Relaxed point defects in ZnSe2Li2 (Pmm2)

Each is one defect in a periodic cell, named by the atoms that it adds and removes. Nearby atoms may have rearranged, and its site needn't be the most stable one. Unless it was free, the lattice is the bulk crystal's, which may come from another functional.

Li in place of one Zn atom (Li161Se160Zn79, charge -1), relaxed in r2SCAN+rVV10:
400
Lattice="0 -16.4349 0 16.4114 -8.2175 0 0 0 28.8563" pbc="T T T"
Se 4.112 -18.486 0
Se 12.314 -18.489 0
Se 4.111 -14.382 0
Se 12.314 -14.377 -0.002
Se 0.001 -10.258 -0.001
Se 4.098 -10.272 0
Se 12.3 -10.268 0
Se 0 -6.175 -0.002
Se 4.099 -6.159 -0.001
Se 12.3 -6.163 0
Zn 12.325 -20.556 1.418
Zn 8.21 -20.538 1.417
Zn 8.211 -16.428 1.42
Zn 12.325 -16.431 1.414
Zn 0 -12.353 1.373
Zn 4.086 -12.339 1.415
Zn 8.207 -12.321 1.417
Zn 12.325 -12.311 1.416
Zn 0.004 -8.215 1.409
Zn 4.093 -8.213 1.415
Zn 8.207 -8.213 1.419
Zn 0.001 -4.081 1.373
Zn 4.09 -4.093 1.418
Li 0.001 0.001 1.421
Zn 4.079 -16.436 1.457
Zn 12.334 -8.214 1.457
Se 10.26 -20.543 2.826
Se 14.364 -20.531 2.825
Se 6.178 -16.434 2.825
Se 10.27 -16.434 2.824
Se 14.366 -16.434 2.832
Se 2.047 -12.314 2.824
Se 6.153 -12.326 2.824
Se 10.259 -12.324 2.824
Se 14.365 -12.337 2.824
Se 2.05 -8.216 2.832
Se 6.146 -8.215 2.824
Se 10.236 -8.216 2.826
Se 2.049 -4.119 2.824
Se 6.155 -4.107 2.824
Se 2.12 -16.433 2.881
Se 14.293 -8.216 2.881
Li 14.342 -22.599 4.149
Li 2.07 -14.381 4.148
Li 14.342 -10.269 4.147
Li 2.072 -2.051 4.147
Li 6.151 -18.484 4.169
Li 10.258 -18.488 4.169
Li 14.361 -18.487 4.166
Li 6.15 -14.384 4.169
Li 10.259 -14.379 4.169
Li 14.362 -14.381 4.166
Li 2.051 -10.269 4.166
Li 6.154 -10.271 4.168
Li 10.263 -10.266 4.169
Li 2.052 -6.163 4.165
Li 6.155 -6.161 4.169
Li 10.263 -6.166 4.17
Li 0.001 -16.434 4.395
Li 12.316 -20.541 4.472
Li 4.073 -16.433 4.481
Li 8.204 -16.434 4.475
Li 12.313 -16.434 4.473
Li 0.001 -12.333 4.46
Li 4.096 -12.323 4.471
Li 8.206 -12.325 4.476
Li 12.317 -12.327 4.472
Li 0.001 -8.216 4.473
Li 4.101 -8.217 4.472
Li 8.209 -8.216 4.475
Li 12.34 -8.216 4.481
Li 0.001 -4.1 4.459
Li 4.097 -4.11 4.471
Li 8.207 -4.108 4.477
Se 12.295 -22.587 5.837
Se 8.211 -18.489 5.834
Se 12.31 -18.486 5.828
Se 0.001 -14.39 5.809
Se 4.118 -14.369 5.837
Se 8.211 -14.379 5.833
Se 12.31 -14.382 5.828
Se 0 -10.274 5.821
Se 4.102 -10.268 5.828
Se 8.202 -10.271 5.833
Se 12.295 -10.281 5.837
Se 0.001 -6.159 5.82
Se 4.104 -6.165 5.827
Se 8.203 -6.162 5.834
Se 4.118 -2.064 5.836
Se 0.001 -2.042 5.808
Zn 14.364 -22.593 7.22
Zn 10.26 -18.488 7.247
Zn 14.362 -18.488 7.237
Zn 2.049 -14.382 7.219
Zn 10.26 -14.377 7.246
Zn 14.363 -14.375 7.235
Zn 2.05 -10.274 7.236
Zn 6.153 -10.272 7.247
Zn 14.364 -10.266 7.219
Zn 2.051 -6.161 7.235
Zn 6.154 -6.161 7.247
Zn 2.049 -2.054 7.218
Zn 6.155 -18.492 7.252
Zn 6.158 -14.372 7.252
Zn 10.256 -10.278 7.251
Zn 10.258 -6.157 7.252
Se 10.254 -20.538 8.61
Se 14.367 -20.543 8.589
Se 2.05 -16.435 8.581
Se 6.163 -16.432 8.602
Se 10.263 -16.432 8.602
Se 14.366 -16.431 8.59
Se 2.047 -12.329 8.587
Se 6.159 -12.321 8.612
Se 10.255 -12.329 8.611
Se 14.368 -12.319 8.587
Se 2.05 -8.216 8.589
Se 6.152 -8.216 8.602
Se 10.251 -8.217 8.602
Se 14.365 -8.213 8.581
Se 2.049 -4.105 8.587
Se 6.16 -4.11 8.609
Zn 12.32 -20.54 9.95
Zn 0.004 -16.431 9.936
Zn 4.098 -16.434 9.942
Zn 0.003 -12.323 9.945
Zn 4.094 -12.326 9.949
Zn 12.321 -12.32 9.947
Zn 0.003 -8.213 9.949
Zn 12.317 -8.213 9.941
Zn 0.004 -4.103 9.944
Zn 4.095 -4.105 9.949
Zn 8.207 -20.539 9.968
Zn 8.212 -16.431 9.96
Zn 12.32 -16.43 9.952
Zn 8.208 -12.322 9.968
Zn 4.095 -8.215 9.952
Zn 8.204 -8.213 9.96
Se 12.311 -22.595 11.314
Se 4.102 -18.487 11.314
Se 8.207 -18.485 11.321
Se 12.312 -18.486 11.315
Se 0.001 -14.378 11.307
Se 4.101 -14.381 11.313
Se 8.207 -14.378 11.321
Se 12.312 -14.375 11.314
Se 0.001 -10.269 11.311
Se 4.101 -10.271 11.315
Se 8.207 -10.267 11.321
Se 12.311 -10.267 11.313
Se 0.001 -6.158 11.31
Se 4.101 -6.16 11.315
Se 8.206 -6.16 11.321
Se 0.002 -2.05 11.307
Zn 14.363 -22.597 12.67
Zn 6.153 -18.489 12.674
Zn 10.26 -18.486 12.674
Zn 14.363 -18.487 12.672
Zn 2.049 -14.381 12.67
Zn 6.152 -14.382 12.673
Zn 10.26 -14.377 12.674
Zn 14.363 -14.378 12.672
Zn 2.05 -10.271 12.672
Zn 6.153 -10.272 12.674
Zn 10.261 -10.267 12.674
Zn 14.364 -10.268 12.67
Zn 2.05 -6.162 12.672
Zn 6.153 -6.163 12.674
Zn 10.26 -6.161 12.674
Zn 2.05 -2.053 12.67
Se 10.262 -20.541 14.032
Se 14.363 -20.543 14.03
Se 2.05 -16.434 14.032
Se 6.151 -16.435 14.035
Se 10.261 -16.432 14.034
Se 14.363 -16.433 14.031
Se 2.05 -12.327 14.03
Se 6.152 -12.327 14.033
Se 10.262 -12.322 14.033
Se 14.364 -12.322 14.03
Se 2.051 -8.216 14.032
Se 6.153 -8.217 14.034
Se 10.263 -8.214 14.035
Se 14.364 -8.215 14.032
Se 2.051 -4.106 14.031
Se 6.153 -4.108 14.033
Zn 8.208 -20.541 15.38
Zn 12.313 -20.543 15.382
Zn 0.002 -16.432 15.384
Zn 4.1 -16.433 15.384
Zn 8.207 -16.432 15.38
Zn 12.313 -16.432 15.382
Zn 0.001 -12.326 15.383
Zn 4.101 -12.326 15.382
Zn 8.208 -12.323 15.379
Zn 12.314 -12.321 15.382
Zn 0.002 -8.214 15.383
Zn 4.102 -8.215 15.383
Zn 8.208 -8.215 15.38
Zn 12.315 -8.214 15.384
Zn 0.002 -4.103 15.383
Zn 4.102 -4.104 15.382
Se 12.31 -22.597 16.806
Se 4.102 -18.487 16.806
Se 8.205 -18.488 16.802
Se 12.308 -18.488 16.803
Se 0 -14.38 16.806
Se 4.102 -14.38 16.806
Se 8.205 -14.379 16.802
Se 12.308 -14.378 16.804
Se 0 -10.271 16.803
Se 4.103 -10.271 16.804
Se 8.206 -10.271 16.802
Se 12.309 -10.269 16.806
Se 0 -6.16 16.804
Se 4.103 -6.161 16.804
Se 8.206 -6.161 16.802
Se 0 -2.052 16.806
Li 14.36 -22.598 18.233
Li 6.154 -18.489 18.23
Li 10.256 -18.489 18.228
Li 14.36 -18.49 18.229
Li 2.051 -14.381 18.233
Li 6.154 -14.38 18.23
Li 10.256 -14.38 18.228
Li 14.36 -14.379 18.229
Li 2.052 -10.272 18.229
Li 6.155 -10.272 18.229
Li 10.257 -10.271 18.23
Li 14.36 -10.271 18.233
Li 2.052 -6.162 18.229
Li 6.155 -6.162 18.229
Li 10.257 -6.163 18.23
Li 2.051 -2.053 18.233
Li 12.309 -20.543 18.366
Li 4.102 -16.434 18.368
Li 8.204 -16.434 18.364
Li 12.307 -16.434 18.364
Li 0 -12.326 18.367
Li 4.103 -12.326 18.366
Li 8.205 -12.325 18.364
Li 12.309 -12.325 18.366
Li 0 -8.217 18.364
Li 4.104 -8.217 18.364
Li 8.207 -8.217 18.364
Li 12.31 -8.217 18.368
Li 0 -4.108 18.367
Li 4.103 -4.108 18.366
Li 8.206 -4.108 18.364
Li 0 0.001 18.37
Se 10.256 -20.544 19.803
Se 14.359 -20.544 19.805
Se 2.051 -16.435 19.807
Se 6.154 -16.435 19.804
Se 10.254 -16.435 19.8
Se 14.359 -16.435 19.801
Se 2.052 -12.327 19.805
Se 6.155 -12.326 19.803
Se 10.256 -12.326 19.803
Se 14.36 -12.325 19.805
Se 2.053 -8.217 19.801
Se 6.157 -8.217 19.801
Se 10.257 -8.217 19.804
Se 14.36 -8.217 19.807
Se 2.052 -4.108 19.805
Se 6.155 -4.108 19.803
Li 14.361 -22.598 21.314
Li 12.308 -20.544 21.328
Li 6.152 -18.489 21.309
Li 10.254 -18.488 21.305
Li 14.359 -18.488 21.306
Li 4.102 -16.435 21.332
Li 8.204 -16.435 21.327
Li 12.306 -16.435 21.322
Li 2.05 -14.381 21.315
Li 6.152 -14.381 21.309
Li 10.255 -14.381 21.305
Li 14.359 -14.381 21.306
Li 0 -12.328 21.331
Li 4.103 -12.327 21.328
Li 8.205 -12.326 21.328
Li 12.308 -12.325 21.328
Li 2.052 -10.271 21.306
Li 6.157 -10.271 21.306
Li 10.259 -10.271 21.309
Li 14.361 -10.271 21.314
Li 0 -8.217 21.324
Li 4.105 -8.217 21.323
Li 8.207 -8.217 21.327
Li 12.309 -8.217 21.331
Li 2.052 -6.164 21.306
Li 6.157 -6.164 21.305
Li 10.259 -6.163 21.309
Li 0 -4.107 21.331
Li 4.103 -4.108 21.328
Li 8.206 -4.108 21.328
Li 2.05 -2.054 21.315
Li 0 0 21.337
Se 8.204 -18.488 22.821
Se 12.303 -18.486 22.814
Se 0 -14.381 22.826
Se 4.104 -14.381 22.822
Se 8.204 -14.381 22.821
Se 12.303 -14.383 22.814
Se 0 -10.268 22.814
Se 4.108 -10.269 22.814
Se 8.207 -10.271 22.821
Se 12.307 -10.271 22.822
Se 0 -6.166 22.814
Se 4.108 -6.166 22.814
Se 8.207 -6.163 22.821
Se 12.307 -6.163 22.822
Se 0 -2.054 22.826
Se 4.104 -2.054 22.822
Li 12.309 -20.539 24.323
Li 10.256 -18.488 24.347
Li 14.356 -18.485 24.34
Li 4.093 -16.435 24.339
Li 8.202 -16.434 24.33
Li 12.308 -16.434 24.325
Li 10.256 -14.381 24.347
Li 14.357 -14.384 24.34
Li 0 -12.321 24.329
Li 4.103 -12.322 24.324
Li 8.206 -12.326 24.328
Li 12.309 -12.33 24.323
Li 2.055 -10.268 24.341
Li 6.155 -10.271 24.347
Li 0 -8.217 24.327
Li 4.104 -8.217 24.325
Li 8.209 -8.217 24.33
Li 12.318 -8.217 24.338
Li 2.055 -6.167 24.341
Li 6.155 -6.163 24.347
Li 0 -4.113 24.329
Li 4.103 -4.113 24.323
Li 8.206 -4.108 24.328
Li 14.36 -22.598 24.36
Li 6.151 -18.487 24.351
Li 2.051 -14.381 24.361
Li 6.151 -14.382 24.351
Li 10.26 -10.27 24.351
Li 14.36 -10.271 24.36
Li 10.26 -6.164 24.351
Li 2.051 -2.054 24.361
Li 0 0 24.353
Se 10.256 -20.542 25.84
Se 14.35 -20.528 25.825
Se 6.153 -16.434 25.847
Se 10.257 -16.434 25.842
Se 14.358 -16.434 25.835
Se 2.061 -12.31 25.825
Se 6.155 -12.325 25.841
Se 10.256 -12.326 25.84
Se 14.35 -12.341 25.825
Se 2.053 -8.217 25.835
Se 6.154 -8.217 25.842
Se 10.259 -8.217 25.847
Se 2.061 -4.123 25.825
Se 6.156 -4.108 25.841
Se 2.049 -16.435 25.853
Se 14.362 -8.217 25.852
Li 8.206 -20.541 27.29
Li 12.313 -20.548 27.291
Li 4.091 -16.434 27.306
Li 8.206 -16.433 27.292
Li 12.314 -16.434 27.292
Li 0 -12.339 27.285
Li 4.098 -12.332 27.291
Li 8.206 -12.324 27.289
Li 12.313 -12.318 27.29
Li 0 -8.217 27.293
Li 4.098 -8.216 27.292
Li 8.205 -8.215 27.292
Li 12.32 -8.216 27.306
Li 0 -4.094 27.285
Li 4.098 -4.101 27.291
Li 14.37 -22.576 27.439
Li 6.156 -18.488 27.436
Li 10.264 -18.49 27.431
Li 14.366 -18.49 27.429
Li 2.041 -14.359 27.44
Li 6.155 -14.379 27.436
Li 10.264 -14.378 27.431
Li 14.366 -14.378 27.428
Li 2.046 -10.273 27.429
Li 6.148 -10.272 27.431
Li 10.257 -10.271 27.436
Li 14.371 -10.292 27.44
Li 2.046 -6.161 27.429
Li 6.149 -6.16 27.431
Li 10.257 -6.162 27.435
Li 2.041 -2.074 27.44
Li -0.001 0 27.366
Se -0.001 -14.315 28.803
Se 0 -2.118 28.803
Se 8.214 -18.486 28.852
Se 8.214 -14.376 28.851
Se 8.199 -10.269 28.851
Se 8.199 -6.159 28.851

One Li vacancy (Li159Se160Zn80, charge -1), loosely relaxed in r2SCAN+rVV10:
399
Lattice="0 -16.4349 0 16.4114 -8.2175 0 0 0 28.8563" pbc="T T T"
Se 12.312 -18.493 0.001
Se 12.313 -14.375 -0.001
Se 0 -14.349 0.027
Se 0 -10.269 0.012
Se 4.098 -10.276 -0.001
Se -0.001 -6.166 0.012
Se 4.098 -6.158 0
Se 0 -2.085 0.027
Zn 0.003 -16.435 1.299
Zn 12.324 -20.563 1.412
Zn 8.205 -20.542 1.414
Zn 4.085 -16.436 1.406
Zn 8.202 -16.433 1.412
Zn 12.322 -16.432 1.411
Zn 0 -12.354 1.418
Zn 4.087 -12.344 1.411
Zn 8.206 -12.324 1.414
Zn 12.325 -12.307 1.412
Zn 0 -8.218 1.409
Zn 4.089 -8.219 1.411
Zn 8.21 -8.215 1.412
Zn 12.327 -8.215 1.407
Zn -0.001 -4.082 1.418
Zn 4.087 -4.088 1.412
Se 10.257 -20.545 2.822
Se 14.349 -20.525 2.849
Se 2.047 -16.435 2.813
Se 6.155 -16.434 2.819
Se 10.259 -16.434 2.821
Se 14.358 -16.434 2.837
Se 2.062 -12.308 2.85
Se 6.154 -12.327 2.822
Se 10.257 -12.324 2.822
Se 14.349 -12.344 2.85
Se 2.053 -8.217 2.837
Se 6.153 -8.217 2.821
Se 10.257 -8.217 2.819
Se 14.366 -8.217 2.812
Se 2.062 -4.127 2.849
Se 6.154 -4.106 2.822
Li 14.361 -22.6 4.144
Li 2.05 -14.383 4.144
Li 14.361 -10.268 4.143
Li 2.051 -2.052 4.144
Li 6.152 -18.486 4.159
Li 10.259 -18.49 4.16
Li 14.356 -18.482 4.176
Li 6.151 -14.382 4.158
Li 10.259 -14.378 4.16
Li 14.356 -14.387 4.176
Li 2.055 -10.264 4.176
Li 6.152 -10.273 4.16
Li 10.26 -10.269 4.158
Li 2.055 -6.17 4.176
Li 6.152 -6.161 4.16
Li 10.26 -6.165 4.159
Li 0 0.001 4.428
Li 12.312 -20.542 4.476
Li 4.089 -16.434 4.451
Li 8.204 -16.434 4.467
Li 12.306 -16.434 4.474
Li 0 -12.326 4.472
Li 4.1 -12.324 4.476
Li 8.206 -12.326 4.468
Li 12.312 -12.327 4.476
Li 0 -8.217 4.474
Li 4.105 -8.217 4.474
Li 8.208 -8.217 4.466
Li 12.323 -8.217 4.451
Li 0 -4.108 4.472
Li 4.1 -4.11 4.475
Li 8.205 -4.108 4.468
Se 4.106 -18.484 5.822
Se 8.206 -18.489 5.823
Se 12.304 -18.487 5.832
Se 0 -14.389 5.817
Se 4.105 -14.385 5.822
Se 8.206 -14.381 5.823
Se 12.304 -14.382 5.832
Se 0 -10.27 5.833
Se 4.107 -10.269 5.832
Se 8.206 -10.271 5.823
Se 12.307 -10.266 5.822
Se 0 -6.164 5.832
Se 4.107 -6.165 5.832
Se 8.205 -6.163 5.823
Se 12.306 -6.168 5.822
Se 0.001 -2.045 5.816
Zn 14.36 -22.6 7.226
Zn 6.154 -18.488 7.234
Zn 10.255 -18.488 7.242
Zn 14.359 -18.489 7.243
Zn 2.05 -14.385 7.226
Zn 6.153 -14.382 7.234
Zn 10.254 -14.38 7.242
Zn 14.359 -14.379 7.243
Zn 2.052 -10.273 7.243
Zn 6.157 -10.271 7.242
Zn 10.259 -10.269 7.234
Zn 14.362 -10.267 7.226
Zn 2.053 -6.162 7.243
Zn 6.157 -6.163 7.242
Zn 10.257 -6.163 7.234
Zn 2.052 -2.052 7.226
Se 10.256 -20.545 8.594
Se 14.361 -20.549 8.59
Se 2.05 -16.435 8.588
Se 6.153 -16.435 8.593
Se 10.253 -16.434 8.598
Se 14.36 -16.434 8.596
Se 2.051 -12.332 8.589
Se 6.155 -12.328 8.594
Se 10.257 -12.323 8.593
Se 14.361 -12.319 8.589
Se 2.052 -8.217 8.596
Se 6.159 -8.217 8.598
Se 10.259 -8.217 8.592
Se 14.362 -8.216 8.587
Se 2.05 -4.103 8.59
Se 6.155 -4.106 8.594
Zn 4.098 -16.434 9.949
Zn 0 -12.329 9.95
Zn 4.101 -12.328 9.95
Zn 12.31 -12.322 9.949
Zn 12.313 -8.217 9.949
Zn -0.001 -4.104 9.949
Zn 0 0.001 9.948
Zn 12.31 -20.546 9.951
Zn 8.2 -16.434 9.956
Zn 12.306 -16.434 9.955
Zn 8.206 -12.325 9.952
Zn 0 -8.216 9.955
Zn 4.106 -8.217 9.955
Zn 8.212 -8.217 9.955
Zn 4.101 -4.105 9.951
Zn 8.206 -4.108 9.953
Se 8.205 -18.489 11.318
Se 12.309 -18.491 11.316
Se 0 -14.381 11.315
Se 4.102 -14.381 11.316
Se 8.205 -14.378 11.318
Se 12.309 -14.377 11.316
Se 0 -10.274 11.315
Se 4.102 -10.274 11.315
Se 8.206 -10.272 11.318
Se 12.309 -10.27 11.316
Se 0 -6.159 11.315
Se 4.103 -6.16 11.316
Se 8.206 -6.162 11.318
Se 12.309 -6.163 11.316
Se 0 -2.052 11.315
Se 4.102 -2.052 11.316
Zn 14.36 -22.598 12.679
Zn 6.154 -18.489 12.679
Zn 10.257 -18.489 12.679
Zn 14.36 -18.489 12.678
Zn 2.051 -14.381 12.679
Zn 6.154 -14.38 12.679
Zn 10.258 -14.379 12.679
Zn 14.361 -14.379 12.678
Zn 2.051 -10.273 12.678
Zn 6.154 -10.272 12.678
Zn 10.258 -10.271 12.679
Zn 14.36 -10.271 12.679
Zn 2.051 -6.162 12.678
Zn 6.154 -6.162 12.679
Zn 10.258 -6.162 12.679
Zn 2.051 -2.054 12.679
Se 10.259 -20.543 14.037
Se 14.361 -20.543 14.036
Se 2.05 -16.435 14.037
Se 6.153 -16.435 14.036
Se 10.259 -16.434 14.035
Se 14.361 -16.434 14.034
Se 2.049 -12.326 14.036
Se 6.152 -12.326 14.037
Se 10.259 -12.325 14.037
Se 14.362 -12.325 14.036
Se 2.049 -8.217 14.034
Se 6.152 -8.217 14.035
Se 10.258 -8.217 14.036
Se 14.361 -8.217 14.037
Se 2.05 -4.108 14.036
Se 6.152 -4.108 14.037
Zn 12.31 -20.543 15.385
Zn 4.101 -16.435 15.385
Zn 8.206 -16.434 15.382
Zn 12.311 -16.433 15.384
Zn -0.001 -12.328 15.387
Zn 4.1 -12.326 15.385
Zn 8.205 -12.325 15.383
Zn 12.311 -12.324 15.385
Zn 0 -8.216 15.386
Zn 4.1 -8.217 15.384
Zn 8.205 -8.217 15.382
Zn 12.31 -8.216 15.385
Zn 0 -4.106 15.387
Zn 4.1 -4.108 15.385
Zn 8.205 -4.108 15.383
Zn 0 0.001 15.388
Se 8.206 -18.488 16.803
Se 12.311 -18.488 16.806
Se 0 -14.381 16.808
Se 4.101 -14.381 16.806
Se 8.207 -14.38 16.803
Se 12.311 -14.38 16.806
Se 0 -10.271 16.806
Se 4.1 -10.271 16.806
Se 8.204 -10.271 16.803
Se 12.31 -10.271 16.806
Se 0 -6.162 16.807
Se 4.1 -6.163 16.806
Se 8.204 -6.163 16.803
Se 12.31 -6.162 16.806
Se 0 -2.053 16.808
Se 4.101 -2.054 16.806
Li 14.36 -22.599 18.244
Li 6.154 -18.489 18.233
Li 10.258 -18.489 18.234
Li 14.361 -18.49 18.241
Li 2.05 -14.382 18.244
Li 6.154 -14.38 18.233
Li 10.258 -14.38 18.234
Li 14.361 -14.379 18.241
Li 2.049 -10.272 18.241
Li 6.152 -10.271 18.234
Li 10.256 -10.271 18.233
Li 14.36 -10.27 18.244
Li 2.049 -6.162 18.241
Li 6.152 -6.163 18.234
Li 10.256 -6.163 18.233
Li 2.05 -2.052 18.244
Li 12.311 -20.544 18.37
Li 4.101 -16.435 18.373
Li 8.209 -16.434 18.367
Li 12.312 -16.434 18.37
Li 0 -12.326 18.374
Li 4.1 -12.327 18.37
Li 8.205 -12.326 18.365
Li 12.311 -12.325 18.371
Li 0 -8.217 18.372
Li 4.098 -8.217 18.37
Li 8.202 -8.217 18.367
Li 12.31 -8.217 18.373
Li -0.001 -4.108 18.374
Li 4.1 -4.108 18.37
Li 8.205 -4.108 18.365
Li -0.001 0.001 18.381
Se 10.255 -20.541 19.802
Se 14.36 -20.543 19.809
Se 2.051 -16.435 19.811
Se 6.16 -16.435 19.802
Se 10.26 -16.434 19.807
Se 14.361 -16.435 19.811
Se 2.05 -12.325 19.809
Se 6.156 -12.324 19.802
Se 10.255 -12.328 19.802
Se 14.36 -12.326 19.809
Se 2.05 -8.217 19.811
Se 6.15 -8.217 19.807
Se 10.251 -8.217 19.802
Se 14.359 -8.217 19.811
Se 2.05 -4.109 19.809
Se 6.156 -4.111 19.802
Li 14.362 -22.6 21.326
Li 12.306 -20.544 21.331
Li 6.16 -18.491 21.307
Li 10.262 -18.49 21.311
Li 14.363 -18.492 21.316
Li 4.106 -16.435 21.332
Li 8.209 -16.435 21.332
Li 12.311 -16.434 21.336
Li 2.048 -14.382 21.326
Li 6.16 -14.379 21.306
Li 10.262 -14.379 21.311
Li 14.363 -14.377 21.317
Li 0 -12.336 21.346
Li 4.104 -12.326 21.33
Li 8.205 -12.326 21.33
Li 12.306 -12.325 21.331
Li 2.047 -10.274 21.316
Li 6.149 -10.273 21.311
Li 10.251 -10.273 21.307
Li 14.362 -10.269 21.326
Li -0.001 -8.217 21.339
Li 4.099 -8.217 21.336
Li 8.202 -8.217 21.332
Li 12.305 -8.217 21.333
Li 2.047 -6.16 21.316
Li 6.149 -6.162 21.311
Li 10.251 -6.161 21.307
Li -0.001 -4.098 21.347
Li 4.104 -4.108 21.331
Li 8.205 -4.108 21.33
Li 2.048 -2.052 21.326
Li -0.001 0 21.368
Se 4.121 -18.496 22.809
Se 8.214 -18.49 22.824
Se 12.311 -18.489 22.825
Se -0.001 -14.385 22.832
Se 4.121 -14.373 22.809
Se 8.214 -14.379 22.824
Se 12.311 -14.38 22.825
Se 0 -10.271 22.826
Se 4.1 -10.271 22.825
Se 8.197 -10.273 22.824
Se 12.29 -10.278 22.809
Se -0.001 -6.163 22.826
Se 4.099 -6.163 22.825
Se 8.197 -6.161 22.824
Se 12.29 -6.156 22.809
Se -0.001 -2.05 22.832
Li 12.319 -20.552 24.33
Li 6.156 -18.487 24.349
Li 4.116 -16.435 24.318
Li 8.219 -16.434 24.327
Li 12.319 -16.434 24.329
Li 6.156 -14.382 24.348
Li -0.001 -12.343 24.334
Li 4.091 -12.335 24.33
Li 8.205 -12.326 24.332
Li 12.319 -12.317 24.33
Li 10.254 -10.269 24.349
Li -0.001 -8.217 24.33
Li 4.092 -8.217 24.329
Li 8.192 -8.217 24.327
Li 12.295 -8.217 24.319
Li 10.254 -6.164 24.349
Li -0.001 -4.091 24.335
Li 4.091 -4.1 24.33
Li 8.205 -4.108 24.332
Li 14.347 -22.625 24.356
Li 10.265 -18.493 24.353
Li 14.366 -18.499 24.358
Li 2.063 -14.408 24.355
Li 10.265 -14.376 24.353
Li 14.365 -14.37 24.358
Li 2.045 -10.281 24.358
Li 6.145 -10.275 24.353
Li 14.348 -10.244 24.356
Li 2.045 -6.153 24.358
Li 6.145 -6.159 24.353
Li 2.062 -2.027 24.355
Li -0.001 0.001 24.482
Se 10.261 -20.546 25.848
Se 14.366 -20.549 25.842
Se 2.112 -16.434 25.798
Se 6.184 -16.434 25.841
Se 10.27 -16.434 25.846
Se 14.363 -16.435 25.845
Se 2.045 -12.332 25.842
Se 6.15 -12.329 25.848
Se 10.261 -12.323 25.848
Se 14.366 -12.32 25.842
Se 2.047 -8.217 25.845
Se 6.141 -8.217 25.846
Se 10.226 -8.217 25.841
Se 14.298 -8.217 25.799
Se 2.045 -4.103 25.842
Se 6.15 -4.106 25.848
Li 4.1 -16.434 27.247
Li 12.311 -8.215 27.248
Li 12.337 -20.57 27.287
Li 8.218 -16.434 27.286
Li 12.32 -16.434 27.294
Li 0 -12.361 27.308
Li 4.074 -12.354 27.287
Li 8.205 -12.325 27.286
Li 12.337 -12.297 27.287
Li 0 -8.217 27.302
Li 4.09 -8.217 27.294
Li 8.192 -8.216 27.286
Li -0.001 -4.075 27.31
Li 4.073 -4.081 27.287
Li 8.205 -4.108 27.286
Li 14.449 -22.719 27.406
Li 6.145 -18.482 27.433
Li 10.268 -18.495 27.429
Li 14.37 -18.501 27.427
Li 1.963 -14.501 27.405
Li 6.145 -14.387 27.433
Li 10.268 -14.373 27.429
Li 14.37 -14.368 27.426
Li 2.041 -10.284 27.426
Li 6.143 -10.278 27.428
Li 10.266 -10.264 27.433
Li 14.448 -10.15 27.406
Li 2.041 -6.151 27.427
Li 6.143 -6.156 27.429
Li 10.265 -6.169 27.433
Li 1.962 -1.933 27.404
Se 12.331 -22.605 28.843
Se 4.08 -14.389 28.844
Se 12.331 -10.262 28.845
Se 4.08 -2.046 28.843
Se 8.208 -18.488 28.851
Se 8.208 -14.379 28.851
Se 8.203 -10.271 28.851
Se 8.203 -6.161 28.851
